Relaxed point defects in Ba3WO6 (Cc)

Each is one defect in a periodic cell, named by the atoms that it adds and removes. Nearby atoms may have rearranged, and its site needn't be the most stable one. Unless it was free, the lattice is the bulk crystal's, which may come from another functional.

One interstitial O atom (Ba18O37W6), relaxed in r2SCAN with the lattice free:
61
Lattice="10.6269 0.0342 0.1843 -3.2628 0.0292 10.0941 5.2835 -9.2448 0.0551" pbc="T T T"
Ba 4.424 -1.408 0.524
O 1.873 -0.576 0.979
Ba 2.773 -4.82 1.121
Ba 8.442 -1.799 1.397
O 6.048 -3.251 1.561
O 13.586 -7.554 1.731
O 11.062 -6.522 1.657
O 8.357 -4.65 1.702
O 11.199 -2.899 1.706
O 5.933 -5.978 1.784
O 6.263 -0.064 1.91
Ba 8.436 -7.597 2.001
O 3.05 -2.562 2.582
W 1.376 -1.547 2.625
W 6.734 -4.528 2.734
O -0.256 -0.535 2.662
W 12.007 -7.7 2.85
O 2.369 -0.21 3.62
Ba 10.133 -4.734 3.725
Ba 4.666 -7.307 3.755
O 12.632 -6.079 3.77
O 7.684 -3.081 3.774
O 10.402 -7.764 3.944
O 7.599 -5.85 3.959
O 5.365 -4.401 4.032
Ba 5.234 -1.379 4.13
O 12.906 -8.675 4.238
O 0.836 -2.462 4.24
Ba 2.937 -4.132 4.83
Ba 9.084 -1.249 5.235
Ba 8.043 -7.746 5.654
O 5.483 -8.656 6.029
Ba 6.966 -4.212 6.216
O 3.807 -6.443 6.266
Ba 11.903 -7.569 6.44
O 4.033 -2.457 6.458
O 9.731 -5.786 6.557
O 6.555 -1.51 6.603
O 1.427 -4.379 6.885
O 9.545 -3.126 7.009
Ba 1.468 -1.66 6.953
O 9.737 -9.075 7.098
O 6.366 -6.489 7.348
W 4.745 -7.517 7.405
O 3.373 -8.8 7.671
W 5.045 -1.515 7.784
W 10.372 -4.645 7.876
O 6.023 -8.847 8.634
O 5.71 -3.131 8.607
O 11.22 -6.048 8.942
O 3.454 -1.574 8.919
O 4.25 -6.681 9.044
O 8.862 -4.782 9.051
Ba 3.011 -4.329 9.073
O 0.425 -3.282 9.051
Ba 8.372 -1.968 9.115
O 5.942 -0.497 9.192
Ba 9.067 -7.939 9.43
O 6.529 -8.16 9.823
Ba 6.492 -5.368 9.76
Ba 2.123 -7.942 10.134
